Relaxed point defects in Cd2GaCuTe4 (I-4)

Each is one defect in a periodic cell, named by the atoms that it adds and removes. Nearby atoms may have rearranged, and its site needn't be the most stable one. Unless it was free, the lattice is the bulk crystal's, which may come from another functional.

One Te vacancy (Cd12Cu6Ga6Te23, charge +2), relaxed in r2SCAN+rVV10:
47
Lattice="3.1425 -9.4274 -6.178 3.1425 9.4274 -6.178 9.4274 -3.1425 6.178" pbc="T T T"
Cd 6.277 -3.177 -9.351
Cu 9.715 -0.368 -8.87
Cd 5.94 3.43 -8.88
Te 4.666 -4.929 -7.779
Te 4.657 1.303 -7.754
Te 7.787 -1.43 -7.748
Ga 6.681 -5.908 -6.533
Cd 3.19 -3.085 -6.186
Cd 9.477 -3.108 -6.202
Ga 12.569 -0.011 -6.151
Ga 6.304 0.023 -6.137
Cd 9.441 3.135 -6.125
Ga 6.298 6.27 -6.14
Te 13.859 -4.739 -4.555
Te 4.905 -1.562 -4.585
Te 11.187 -1.571 -4.584
Te 7.674 1.609 -4.577
Te 4.909 4.653 -4.618
Te 7.693 -4.656 -4.545
Cd 3.096 0.035 -3.165
Cd 9.473 -6.314 -3.108
Cu 6.268 -3.101 -3.106
Cu 12.505 -3.144 -3.1
Cd 9.432 0.018 -3.074
Cu 6.305 3.157 -3.086
Te 11.031 -10.773 -1.583
Te 4.795 -4.5 -1.554
Te 11.007 -4.538 -1.583
Te 1.622 -1.786 -1.614
Te 7.846 -1.78 -1.61
Te 4.787 1.697 -1.629
Te 11.041 1.775 -1.596
Te 7.849 4.538 -1.599
Te 7.862 -8.009 -1.549
Cd 12.191 5.901 -0.351
Ga 9.409 -3.166 -0.015
Cd 6.359 -0.034 -0.004
Cd 12.545 -0.016 -0.019
Ga 9.403 3.103 -0.032
Te 10.824 -7.791 1.528
Te 4.494 -1.477 1.543
Te 10.777 -1.546 1.541
Te 8.045 -4.714 1.605
Te 8.054 1.528 1.57
Cd 6.259 -3.088 3.045
Cu 9.431 -0.025 3.046
Cu 9.445 -6.271 3.076

One Te vacancy (Cd12Cu6Ga6Te23, charge -2), relaxed in r2SCAN+rVV10:
47
Lattice="3.1425 -9.4274 -6.178 3.1425 9.4274 -6.178 9.4274 -3.1425 6.178" pbc="T T T"
Cd 6.146 -3.2 -9.291
Cu 9.683 -0.328 -9.035
Te 7.786 -1.39 -7.799
Te 4.738 1.453 -7.801
Te 4.742 -4.981 -7.674
Cd 3.162 -3.198 -6.219
Cd 9.439 -3.09 -6.187
Ga 6.221 0.031 -6.18
Ga 6.004 -6.656 -5.673
Cd 3.33 -8.989 -5.618
Te 13.924 -4.674 -4.655
Te 7.686 -4.609 -4.661
Te 4.88 -1.589 -4.584
Te 11.249 -1.546 -4.636
Te 7.68 1.597 -4.621
Te 4.89 4.71 -4.615
Cd 3.39 -6.94 -3.784
Cd 9.423 -6.167 -3.18
Cu 6.263 -3.194 -3.074
Cu 12.606 -3.128 -3.081
Cd 9.449 -0.009 -3.104
Cu 6.263 3.131 -3.121
Cd 3.176 0.035 -3.025
Te 4.558 -4.676 -1.841
Te 7.851 -7.989 -1.629
Te 11.046 -4.505 -1.569
Te 7.824 -1.775 -1.597
Te 11.034 1.789 -1.599
Te 7.828 4.545 -1.629
Te 11.061 -10.809 -1.542
Te 4.68 1.857 -1.541
Te 1.447 -1.546 -1.416
Ga 3.079 -3.194 -0.152
Cd 6.186 -6.213 -0.119
Cd 6.267 0.077 -0.118
Ga 9.504 -9.329 -0.008
Ga 9.44 -3.125 -0.001
Cd 12.568 -0.02 -0.011
Ga 9.399 3.15 -0.011
Te 4.514 -1.57 1.446
Te 8.03 -4.756 1.535
Te 10.788 -1.527 1.608
Te 8.014 1.546 1.566
Te 10.911 -7.862 1.687
Cu 9.501 -6.177 3.142
Cd 6.313 -3.089 3.078
Cu 9.411 0.067 3.132

One Te vacancy (Cd12Cu6Ga6Te23, charge -3, atomic moments summing to 0.6 μB), relaxed in r2SCAN+rVV10:
47
Lattice="3.1425 -9.4274 -6.178 3.1425 9.4274 -6.178 9.4274 -3.1425 6.178" pbc="T T T"
Cd 6.137 -3.196 -9.29
Cu 9.65 -0.278 -9
Te 7.782 -1.398 -7.775
Te 4.732 1.454 -7.797
Te 4.714 -4.96 -7.671
Cd 9.437 -3.108 -6.168
Ga 6.21 0.035 -6.173
Cd 3.158 3.13 -6.174
Ga 5.979 -6.75 -5.756
Cd 3.427 -8.942 -5.637
Te 7.661 -4.657 -4.704
Te 13.949 -4.637 -4.665
Te 4.877 -1.595 -4.575
Te 11.237 -1.55 -4.629
Te 7.694 1.604 -4.63
Te 4.879 4.735 -4.616
Cd 3.582 -6.978 -3.713
Cd 9.401 -6.166 -3.184
Cu 6.262 -3.238 -3.093
Cu 12.599 -3.133 -3.071
Cd 9.442 -0.012 -3.097
Cu 6.283 3.155 -3.138
Cd 3.152 0.03 -3.021
Te 4.555 -4.768 -1.918
Te 7.845 -7.966 -1.609
Te 11.035 -4.519 -1.562
Te 7.805 -1.793 -1.606
Te 4.739 1.825 -1.596
Te 11.027 1.788 -1.588
Te 7.843 4.559 -1.627
Te 11.084 -10.822 -1.518
Te 1.385 -1.503 -1.437
Ga 3.113 -3.162 -0.207
Cd 6.175 -6.199 -0.149
Cd 6.26 0.058 -0.087
Ga 9.516 -9.318 -0.003
Cd 12.559 -6.351 0.004
Ga 9.419 -3.135 -0.001
Ga 9.41 3.168 0.012
Te 7.986 -4.746 1.531
Te 4.503 -1.514 1.503
Te 10.774 -1.525 1.59
Te 8.01 1.552 1.57
Te 10.907 -7.877 1.728
Cu 9.476 -6.178 3.125
Cd 6.307 -3.044 3.082
Cu 9.405 0.062 3.132

One Ga vacancy (Cd12Cu6Ga5Te24, charge -3), relaxed in r2SCAN+rVV10:
47
Lattice="3.1425 -9.4274 -6.178 3.1425 9.4274 -6.178 9.4274 -3.1425 6.178" pbc="T T T"
Cd 6.283 -0.007 -12.289
Cd 6.443 -3.07 -9.196
Cu 9.392 -0.107 -9.237
Cd 6.139 3.071 -9.169
Te 4.712 -4.875 -7.769
Te 7.784 -1.261 -7.659
Te 4.786 1.25 -7.648
Cd 9.359 -3.048 -6.317
Cd 3.221 3.045 -6.31
Ga 6.279 -6.304 -6.186
Ga 12.527 0.011 -6.172
Ga 6.301 6.235 -6.189
Cd 3.246 -3.08 -6.054
Cd 9.316 3.067 -6.039
Te 5.037 -1.492 -4.724
Te 7.524 1.476 -4.721
Te 4.906 -7.861 -4.553
Te 7.658 -4.673 -4.617
Te 11.14 -1.58 -4.611
Te 4.902 4.664 -4.612
Te 13.935 -4.683 -4.519
Cd 3.235 -0.132 -3.186
Cd 9.349 0.143 -3.19
Cu 6.381 3.102 -3.152
Cd 9.403 -6.255 -3.071
Cu 6.181 -3.109 -3.144
Cu 12.575 3.148 -3.076
Cd 9.43 6.273 -3.089
Cu 12.583 -3.01 -3.049
Te 11.024 -10.804 -1.564
Te 7.798 -8.041 -1.592
Te 4.744 -4.567 -1.593
Te 11.051 -4.519 -1.579
Te 7.855 -1.779 -1.645
Te 1.553 -1.749 -1.555
Te 4.731 1.768 -1.626
Te 11.024 1.755 -1.561
Te 7.838 4.516 -1.568
Cd 6.306 -0.01 -0.072
Ga 9.449 -3.116 -0.019
Ga 9.465 3.171 0.017
Te 4.548 -1.549 1.545
Te 10.806 -7.822 1.562
Te 8.056 -4.732 1.559
Te 10.838 -1.55 1.593
Te 8.037 1.558 1.574
Cu 9.446 0.008 3.091

One Ga vacancy (Cd12Cu6Ga5Te24, charge -2, atomic moments summing to 0.7 μB), relaxed in r2SCAN+rVV10:
47
Lattice="3.1425 -9.4274 -6.178 3.1425 9.4274 -6.178 9.4274 -3.1425 6.178" pbc="T T T"
Cd 6.288 -0.005 -12.301
Cd 6.416 -3.069 -9.196
Cu 9.392 -0.082 -9.248
Cd 6.173 3.072 -9.174
Te 4.706 -4.874 -7.773
Te 7.802 -1.255 -7.679
Te 4.773 1.248 -7.675
Cd 9.368 -3.052 -6.282
Cd 3.214 3.043 -6.269
Ga 6.285 -6.297 -6.204
Ga 12.544 0.011 -6.165
Ga 6.297 6.245 -6.183
Cd 3.237 -3.088 -6.053
Cd 9.334 3.075 -6.052
Te 5.044 -1.484 -4.76
Te 7.527 1.492 -4.738
Te 4.915 -7.853 -4.573
Te 7.649 -4.663 -4.621
Te 11.143 -1.57 -4.591
Te 4.909 4.662 -4.602
Te 13.932 -4.688 -4.543
Cu 6.17 -3.103 -3.151
Cd 3.241 -0.15 -3.181
Cd 9.335 0.152 -3.17
Cd 9.401 -6.257 -3.072
Cu 12.578 -3.04 -3.053
Cu 6.385 3.105 -3.146
Cu 12.568 3.145 -3.075
Cd 9.436 6.276 -3.084
Te 11.029 -10.803 -1.564
Te 7.807 -8.042 -1.584
Te 4.744 -4.556 -1.59
Te 11.04 -4.525 -1.574
Te 1.552 -1.754 -1.557
Te 7.846 -1.778 -1.645
Te 11.031 1.749 -1.557
Te 4.735 1.76 -1.635
Te 7.837 4.519 -1.569
Cd 6.294 -0.013 -0.065
Ga 9.443 -3.116 -0.014
Ga 9.452 3.153 0.019
Te 10.81 -7.825 1.579
Te 8.056 -4.734 1.563
Te 4.541 -1.55 1.562
Te 10.84 -1.561 1.601
Te 8.03 1.548 1.577
Cu 9.446 0.006 3.09

One interstitial Te atom (Cd12Cu6Ga6Te25, charge -2), loosely relaxed in r2SCAN+rVV10:
49
Lattice="3.1425 -9.4274 -6.178 3.1425 9.4274 -6.178 9.4274 -3.1425 6.178" pbc="T T T"
Cd 6.314 -2.629 -9.655
Cu 9.515 -0.262 -8.975
Te 4.686 1.434 -7.672
Te 7.833 -1.529 -7.573
Te 4.729 -5.667 -7.24
Cd 3.582 -8.692 -6.503
Cd 3.366 -3.418 -6.296
Cd 9.389 3.134 -6.162
Ga 6.182 6.214 -6.174
Cd 9.553 -3.215 -6.071
Ga 6.264 0.005 -6.124
Ga 12.627 -0.006 -6.122
Ga 6.662 -6.461 -5.827
Te 14.261 -3.924 -5.029
Te 4.807 -1.584 -4.62
Te 11.185 -1.52 -4.504
Te 7.62 1.632 -4.545
Te 4.835 4.71 -4.502
Te 7.811 -4.653 -4.387
Te 5.194 -8.007 -4.26
Te 13.32 -7.099 -3.496
Cd 2.954 0.077 -3.231
Cd 3.209 -6.364 -3.113
Cu 6.194 -3.114 -3.128
Cu 12.706 -3.103 -3.15
Cd 9.469 6.195 -3.083
Cd 9.553 -6.469 -3.04
Cd 9.424 0.115 -3.002
Cu 6.28 3.191 -2.985
Te 10.905 -10.616 -1.843
Te 7.898 -1.862 -1.685
Te 4.672 1.655 -1.69
Te 11.214 -4.644 -1.638
Te 4.708 -4.515 -1.57
Te 1.532 -1.697 -1.569
Te 7.845 -8.082 -1.465
Te 11.02 1.862 -1.511
Te 7.925 4.507 -1.505
Cd 5.915 -0.454 -0.292
Ga 9.523 -3.27 -0.149
Cd 12.494 0.056 0.066
Ga 9.601 3.307 0.315
Te 7.331 1.528 0.946
Te 8.093 -4.773 1.516
Te 10.58 -1.497 1.474
Te 10.87 -7.833 1.635
Te 4.427 -1.733 1.646
Cu 8.819 0.152 2.447
Cu 9.443 -6.279 3.103

One interstitial Te atom (Cd12Cu6Ga6Te25, charge -1, atomic moments summing to 0.6 μB), relaxed in r2SCAN+rVV10:
49
Lattice="3.1425 -9.4274 -6.178 3.1425 9.4274 -6.178 9.4274 -3.1425 6.178" pbc="T T T"
Cd 6.459 -2.644 -9.635
Cu 9.533 -0.189 -9.086
Te 4.713 1.435 -7.709
Te 7.924 -1.466 -7.602
Te 4.418 -5.723 -7.02
Cd 3.245 -3.252 -6.238
Ga 6.309 0.031 -6.168
Cd 9.401 3.145 -6.183
Ga 6.256 6.238 -6.235
Cd 9.602 -3.233 -6.145
Cd 3.122 3.178 -6.12
Ga 6.622 -6.426 -5.946
Te 14.126 -4.122 -4.913
Te 4.874 -1.563 -4.644
Te 7.643 1.643 -4.565
Te 4.911 4.732 -4.577
Te 7.796 -4.646 -4.497
Te 11.176 -1.52 -4.543
Te 5.126 -7.979 -4.368
Te 13.514 -7.193 -3.201
Cu 6.234 -3.131 -3.168
Cd 3.006 0.041 -3.241
Cd 3.173 -6.317 -3.147
Cu 12.643 -3.064 -3.112
Cu 12.521 3.161 -3.071
Cd 9.367 6.186 -3.108
Cd 9.504 -6.348 -3.019
Cd 9.431 0.099 -3.033
Cu 6.321 3.227 -3.038
Te 10.878 -10.743 -1.766
Te 4.666 1.751 -1.751
Te 7.87 -1.83 -1.696
Te 4.744 -4.522 -1.628
Te 11.137 -4.546 -1.61
Te 1.552 -1.733 -1.624
Te 7.846 -8.052 -1.519
Te 11.029 1.808 -1.499
Te 7.955 4.429 -1.496
Cd 5.984 -0.28 -0.345
Cd 0.299 0.443 -0.252
Ga 9.454 -3.203 -0.102
Ga 9.456 -9.421 0.028
Ga 9.58 3.092 0.366
Te 7.466 1.498 1.146
Te 8.052 -4.741 1.53
Te 10.645 -1.499 1.497
Te 10.789 -7.802 1.631
Te 4.476 -1.644 1.553
Cu 8.923 0.06 2.634

Cu in place of one Te atom (Cd12Cu7Ga6Te23, charge -3), relaxed in r2SCAN+rVV10:
48
Lattice="3.1425 -9.4274 -6.178 3.1425 9.4274 -6.178 9.4274 -3.1425 6.178" pbc="T T T"
Cd 6.166 -3.147 -9.32
Cd 7.305 1.99 -9.276
Cu 9.222 0.099 -8.822
Te 4.75 1.404 -7.818
Te 4.697 -4.93 -7.728
Te 7.771 -1.53 -7.604
Cd 3.188 3.178 -6.259
Ga 6.162 -6.668 -6.128
Ga 6.169 -0.021 -6.134
Cd 9.459 -3.2 -6.03
Cd 3.355 -9.008 -5.749
Cu 5.67 -8.502 -4.836
Te 7.607 -4.744 -4.656
Te 13.911 -4.631 -4.672
Te 7.718 1.592 -4.686
Te 4.889 4.817 -4.704
Te 11.229 -1.57 -4.558
Te 4.834 -1.623 -4.539
Cu 6.387 3.281 -3.302
Cd 9.333 -6.26 -3.106
Cu 6.233 -3.262 -3.075
Cd 9.394 -0.022 -3.087
Cd 3.098 0.052 -3.061
Cu 12.558 -3.189 -3.021
Te 4.542 -4.674 -1.757
Te 4.832 1.893 -1.84
Te 7.841 4.649 -1.673
Te 7.748 -1.781 -1.589
Te 1.339 -1.576 -1.6
Te 10.983 1.81 -1.626
Te 11.058 -10.783 -1.525
Te 10.989 -4.571 -1.522
Te 7.882 -8.035 -1.449
Ga 3.089 -3.011 -0.222
Cd 6.246 -6.146 -0.1
Cd 6.183 0.126 -0.139
Ga 9.393 -3.115 0.001
Ga 9.377 3.195 -0.024
Ga 9.574 -9.305 0.13
Cd 12.502 -6.419 0.092
Te 10.79 -1.471 1.523
Te 4.192 -1.16 1.486
Te 7.967 1.567 1.538
Te 7.912 -4.596 1.603
Te 10.959 -7.939 1.866
Cu 9.405 -6.226 2.992
Cd 6.134 -2.789 3.042
Cu 9.388 0.066 3.087

Cu in place of one Te atom (Cd12Cu7Ga6Te23, charge -2, atomic moments summing to 0.6 μB), loosely relaxed in r2SCAN+rVV10:
48
Lattice="3.1425 -9.4274 -6.178 3.1425 9.4274 -6.178 9.4274 -3.1425 6.178" pbc="T T T"
Cd 6.183 -3.148 -9.311
Cd 7.23 1.939 -9.266
Cu 9.2 0.067 -8.858
Te 4.733 1.407 -7.795
Te 4.692 -4.922 -7.745
Te 7.762 -1.535 -7.589
Ga 6.146 -6.67 -6.21
Ga 6.162 -0.022 -6.12
Cd 9.415 -3.234 -6.023
Cd 3.351 -9.054 -5.831
Cu 5.671 -8.474 -4.854
Te 7.549 -4.796 -4.651
Te 13.938 -4.616 -4.653
Te 7.725 1.593 -4.694
Te 4.904 4.804 -4.676
Te 11.202 -1.584 -4.565
Te 4.83 -1.634 -4.546
Cu 6.412 3.269 -3.29
Cd 9.357 -6.243 -3.122
Cu 6.237 -3.25 -3.075
Cd 9.392 -0.014 -3.085
Cd 3.121 0.068 -3.089
Cu 12.558 -3.17 -3.027
Te 4.848 1.886 -1.84
Te 4.534 -4.628 -1.74
Te 7.839 4.641 -1.651
Te 7.753 -1.779 -1.592
Te 1.406 -1.58 -1.575
Te 10.998 1.819 -1.636
Te 11.043 -10.729 -1.496
Te 7.845 -8.018 -1.499
Te 10.995 -4.562 -1.53
Ga 3.093 -3.036 -0.161
Cd 6.244 -6.129 -0.093
Cd 6.211 0.131 -0.132
Cd 12.598 0.053 -0.066
Ga 9.398 -3.109 -0.004
Ga 9.415 3.212 -0.039
Ga 9.501 -9.293 0.138
Cd 12.495 -6.416 0.08
Te 10.784 -1.466 1.534
Te 4.233 -1.194 1.508
Te 7.999 1.598 1.526
Te 7.93 -4.597 1.614
Te 10.946 -7.953 1.849
Cu 9.43 -6.207 3.009
Cd 6.166 -2.828 3.088
Cu 9.382 0.076 3.084

Cu in place of one Ga atom (Cd12Cu7Ga5Te24, charge -2), relaxed in r2SCAN+rVV10:
48
Lattice="3.1425 -9.4274 -6.178 3.1425 9.4274 -6.178 9.4274 -3.1425 6.178" pbc="T T T"
Cd 6.28 -0.007 -12.311
Cu 9.411 -0.047 -9.275
Cd 6.373 -3.107 -9.233
Cd 6.193 3.105 -9.21
Te 4.697 -4.884 -7.765
Te 7.837 -1.322 -7.739
Te 4.726 1.31 -7.724
Cd 9.37 -3.08 -6.265
Cd 3.201 3.078 -6.254
Ga 6.279 -6.291 -6.183
Cu 6.284 -0.012 -6.182
Ga 12.536 0.002 -6.176
Ga 6.296 6.248 -6.184
Cd 3.199 -3.104 -6.1
Cd 9.359 3.082 -6.086
Te 4.9 -7.859 -4.574
Te 7.66 -4.679 -4.605
Te 4.964 -1.563 -4.634
Te 11.148 -1.591 -4.613
Te 7.592 1.542 -4.629
Te 4.908 4.666 -4.604
Te 13.937 -4.69 -4.549
Cd 9.41 -6.268 -3.075
Cu 6.24 -3.135 -3.097
Cu 12.558 -3.08 -3.08
Cd 3.188 -0.075 -3.145
Cd 9.392 0.084 -3.145
Cu 6.332 3.125 -3.095
Cu 12.568 3.149 -3.077
Cd 9.428 6.276 -3.09
Te 11.021 -10.806 -1.568
Te 7.807 -8.047 -1.593
Te 4.742 -4.563 -1.579
Te 11.038 -4.522 -1.578
Te 1.547 -1.757 -1.556
Te 7.855 -1.773 -1.618
Te 4.725 1.763 -1.604
Te 11.028 1.759 -1.558
Te 7.837 4.526 -1.564
Ga 9.444 -3.126 -0.005
Cd 6.3 -0.009 -0.047
Ga 9.45 3.158 0.008
Te 10.792 -7.824 1.566
Te 8.052 -4.733 1.568
Te 4.542 -1.551 1.553
Te 10.823 -1.541 1.593
Te 8.037 1.555 1.577
Cu 9.432 0.009 3.094

Cu in place of one Ga atom (Cd12Cu7Ga5Te24, charge -1, atomic moments summing to 0.8 μB), relaxed in r2SCAN+rVV10:
48
Lattice="3.1425 -9.4274 -6.178 3.1425 9.4274 -6.178 9.4274 -3.1425 6.178" pbc="T T T"
Cd 6.282 -0.001 -12.321
Cu 9.413 -0.038 -9.281
Cd 6.354 -3.107 -9.235
Cd 6.213 3.107 -9.219
Te 4.696 -4.885 -7.77
Te 7.835 -1.302 -7.756
Te 4.732 1.297 -7.745
Ga 6.28 -6.285 -6.191
Cd 9.372 -3.077 -6.25
Cu 6.284 -0.01 -6.174
Ga 12.551 0.004 -6.175
Cd 3.199 3.071 -6.233
Ga 6.29 6.257 -6.178
Cd 3.188 -3.116 -6.111
Cd 9.375 3.091 -6.102
Te 4.908 -7.857 -4.587
Te 7.653 -4.665 -4.612
Te 13.934 -4.69 -4.569
Te 4.955 -1.564 -4.645
Te 11.152 -1.584 -4.607
Te 7.609 1.548 -4.635
Te 4.911 4.664 -4.6
Cd 9.408 -6.266 -3.077
Cu 6.232 -3.139 -3.096
Cu 12.558 -3.095 -3.086
Cd 3.184 -0.076 -3.12
Cd 9.393 0.074 -3.115
Cu 6.332 3.126 -3.098
Cu 12.563 3.146 -3.076
Cd 9.433 6.28 -3.084
Te 11.027 -10.802 -1.573
Te 7.813 -8.049 -1.591
Te 4.737 -4.554 -1.576
Te 11.032 -4.522 -1.577
Te 1.542 -1.762 -1.558
Te 7.847 -1.778 -1.612
Te 4.731 1.763 -1.605
Te 11.034 1.755 -1.556
Te 7.833 4.528 -1.568
Ga 9.442 -3.132 0.003
Cd 6.294 -0.01 -0.041
Ga 9.436 3.146 0.013
Te 10.795 -7.825 1.578
Te 8.05 -4.736 1.573
Te 4.538 -1.551 1.564
Te 10.829 -1.549 1.596
Te 8.031 1.548 1.579
Cu 9.435 0.008 3.089

Cd in place of one Te atom (Cd13Cu6Ga6Te23, charge -2), relaxed in r2SCAN+rVV10:
48
Lattice="3.1425 -9.4274 -6.178 3.1425 9.4274 -6.178 9.4274 -3.1425 6.178" pbc="T T T"
Cd 6.143 -3.155 -9.347
Cd 6.49 2.807 -9.164
Cu 9.561 -0.205 -8.86
Te 4.739 -4.96 -7.748
Te 7.755 -1.462 -7.719
Te 4.568 1.346 -7.685
Cd 3.172 -3.251 -6.157
Ga 6.222 0.005 -6.151
Ga 6.276 -6.621 -6.14
Cd 9.451 -3.126 -6.13
Cd 3.312 -9.238 -6.006
Te 7.658 -4.674 -4.695
Te 13.899 -4.65 -4.696
Te 7.728 1.599 -4.68
Te 4.893 4.772 -4.656
Te 4.888 -1.615 -4.578
Te 11.222 -1.569 -4.594
Cd 5.114 -8.079 -4.38
Cu 6.389 3.236 -3.252
Cd 9.365 -6.233 -3.175
Cu 6.311 -3.183 -3.109
Cu 12.524 -3.208 -3.085
Cd 3.146 0.024 -3.087
Cd 9.424 -0.014 -3.101
Te 4.865 1.814 -1.793
Te 1.454 -1.699 -1.655
Te 7.84 4.621 -1.663
Te 11.043 -10.811 -1.585
Te 11.012 -4.603 -1.551
Te 4.666 -4.482 -1.614
Te 7.831 -1.787 -1.586
Te 10.983 1.792 -1.598
Te 7.899 -8.01 -1.515
Cd 6.272 -6.202 -0.093
Ga 3.084 -3.032 -0.099
Cd 6.258 0.065 -0.115
Ga 9.443 -3.157 -0.003
Cd 12.519 0.051 0.029
Ga 9.357 3.18 -0.023
Ga 9.559 -9.377 0.058
Te 4.377 -1.328 1.522
Te 7.989 1.547 1.543
Te 7.998 -4.695 1.58
Te 10.762 -1.524 1.593
Te 10.948 -7.904 1.75
Cu 9.405 -6.299 3.026
Cd 6.23 -2.955 3.009
Cu 9.387 0.067 3.102

Cd in place of one Te atom (Cd13Cu6Ga6Te23, charge -4), relaxed in r2SCAN+rVV10:
48
Lattice="3.1425 -9.4274 -6.178 3.1425 9.4274 -6.178 9.4274 -3.1425 6.178" pbc="T T T"
Cd 6 2.402 -9.778
Cd 6.275 -3.145 -9.456
Cu 9.542 -0.352 -8.982
Te 4.699 -4.798 -7.818
Te 7.776 -1.506 -7.656
Te 4.531 1.298 -7.606
Ga 6.147 -6.48 -6.183
Cd 9.648 -3.061 -6.179
Cd 3.143 -3.201 -6.105
Ga 6.218 -0.043 -6.092
Cd 3.129 3.227 -6.066
Cd 3.305 -8.777 -5.732
Te 7.818 -4.659 -4.839
Te 4.996 4.817 -4.763
Te 13.931 -4.596 -4.676
Te 7.695 1.595 -4.618
Te 4.855 -1.631 -4.46
Te 11.284 -1.52 -4.508
Cd 5.547 -7.752 -4.024
Cd 9.293 -6.311 -3.173
Cu 6.326 -3.371 -3.206
Cu 6.29 3.243 -3.211
Cu 12.499 -3.271 -3.014
Cd 9.373 -0.054 -3.04
Cd 3.02 0.019 -3.001
Te 4.801 -5.241 -2.264
Te 4.782 1.815 -1.721
Te 7.904 4.583 -1.691
Te 7.856 -8.147 -1.583
Te 7.687 -1.839 -1.599
Te 10.993 1.789 -1.574
Te 11.002 -10.659 -1.509
Te 10.927 -4.643 -1.539
Te 1.289 -1.328 -1.3
Ga 3.423 -3.126 -0.606
Cd 6.244 -6.317 -0.187
Ga 9.359 -3.154 -0.026
Cd 6.126 0.019 -0.001
Ga 9.4 3.204 -0.004
Ga 9.542 -9.132 0.172
Te 7.983 -4.796 1.497
Te 7.99 1.562 1.507
Te 4.496 -1.584 1.595
Te 10.713 -1.522 1.57
Te 10.949 -7.675 1.957
Cd 6.403 -3 3.05
Cu 9.381 0.102 3.097
Cu 9.413 -6.027 3.294

Cd in place of one Te atom (Cd13Cu6Ga6Te23, charge -1, atomic moments summing to 0.5 μB), relaxed in r2SCAN+rVV10:
48
Lattice="3.1425 -9.4274 -6.178 3.1425 9.4274 -6.178 9.4274 -3.1425 6.178" pbc="T T T"
Cd 6.255 0.156 -12.065
Cd 6.189 -3.209 -9.301
Cd 6.299 2.794 -9.341
Cu 9.602 -0.258 -8.966
Te 7.76 -1.417 -7.763
Te 4.774 -5.001 -7.698
Te 4.559 1.338 -7.676
Cd 3.206 -3.23 -6.187
Cd 9.469 -3.08 -6.195
Ga 6.409 -6.547 -6.088
Ga 6.229 0.013 -6.145
Te 7.711 -4.611 -4.686
Te 7.736 1.593 -4.671
Te 4.913 4.75 -4.65
Te 13.851 -4.728 -4.591
Te 4.888 -1.605 -4.569
Te 11.221 -1.555 -4.606
Cd 5.114 -8.042 -4.463
Cd 9.403 -6.208 -3.186
Cu 6.399 3.222 -3.244
Cu 6.287 -3.187 -3.099
Cu 12.491 -3.183 -3.067
Cd 3.151 0.042 -3.071
Cd 9.427 -0.013 -3.083
Te 4.885 1.817 -1.764
Te 4.621 -4.558 -1.706
Te 7.85 -7.978 -1.596
Te 7.832 -1.801 -1.593
Te 11.009 1.795 -1.604
Te 7.85 4.593 -1.645
Te 11.038 -10.773 -1.544
Te 11.006 -4.59 -1.532
Te 1.456 -1.623 -1.548
Cd 6.243 -6.191 -0.094
Ga 3.095 -3.092 -0.119
Cd 6.294 0.058 -0.113
Ga 9.474 -9.346 0.023
Ga 9.434 -3.151 0.01
Cd 12.516 0.046 0.039
Ga 9.372 3.143 -0.032
Te 4.458 -1.435 1.488
Te 7.998 -4.709 1.577
Te 10.761 -1.525 1.606
Te 8.012 1.541 1.563
Te 10.879 -7.846 1.676
Cu 9.451 -6.224 3.084
Cd 6.28 -3.007 3.06
Cu 9.415 0.065 3.125

Cd in place of one Te atom (Cd13Cu6Ga6Te23, charge -3, atomic moments summing to 0.6 μB), relaxed in r2SCAN+rVV10:
48
Lattice="3.1425 -9.4274 -6.178 3.1425 9.4274 -6.178 9.4274 -3.1425 6.178" pbc="T T T"
Cd 5.963 2.412 -9.753
Cd 6.246 -3.166 -9.419
Cu 9.561 -0.3 -8.972
Te 4.707 -4.853 -7.794
Te 7.762 -1.464 -7.696
Te 4.522 1.293 -7.59
Ga 6.227 -6.472 -6.179
Cd 9.616 -3.042 -6.212
Cd 3.156 -3.206 -6.122
Ga 6.223 -0.034 -6.088
Cd 3.122 3.233 -6.065
Cd 3.346 -8.879 -5.659
Te 7.811 -4.625 -4.83
Te 13.925 -4.616 -4.658
Te 4.981 4.811 -4.732
Te 7.701 1.59 -4.613
Te 4.857 -1.633 -4.475
Te 11.277 -1.526 -4.539
Cd 5.498 -7.66 -4.016
Cd 9.32 -6.272 -3.19
Cu 6.306 -3.366 -3.188
Cu 6.308 3.243 -3.211
Cu 12.5 -3.254 -3.023
Cd 3.036 0.022 -3.016
Cd 9.389 -0.05 -3.045
Te 4.745 -5.169 -2.182
Te 4.805 1.807 -1.735
Te 7.895 4.587 -1.684
Te 7.87 -8.09 -1.57
Te 7.714 -1.844 -1.611
Te 10.994 1.786 -1.579
Te 11.081 -10.756 -1.493
Te 10.939 -4.631 -1.539
Te 1.329 -1.407 -1.344
Ga 3.366 -3.16 -0.511
Cd 6.241 -6.288 -0.139
Ga 9.372 -3.15 -0.023
Cd 6.188 0.032 -0.034
Ga 9.402 3.199 -0.01
Ga 9.552 -9.254 0.084
Te 7.958 -4.74 1.526
Te 8.002 1.563 1.523
Te 4.475 -1.517 1.55
Te 10.723 -1.524 1.569
Te 10.87 -7.732 1.838
Cd 6.34 -2.962 3.056
Cu 9.381 0.078 3.102
Cu 9.398 -6.058 3.24
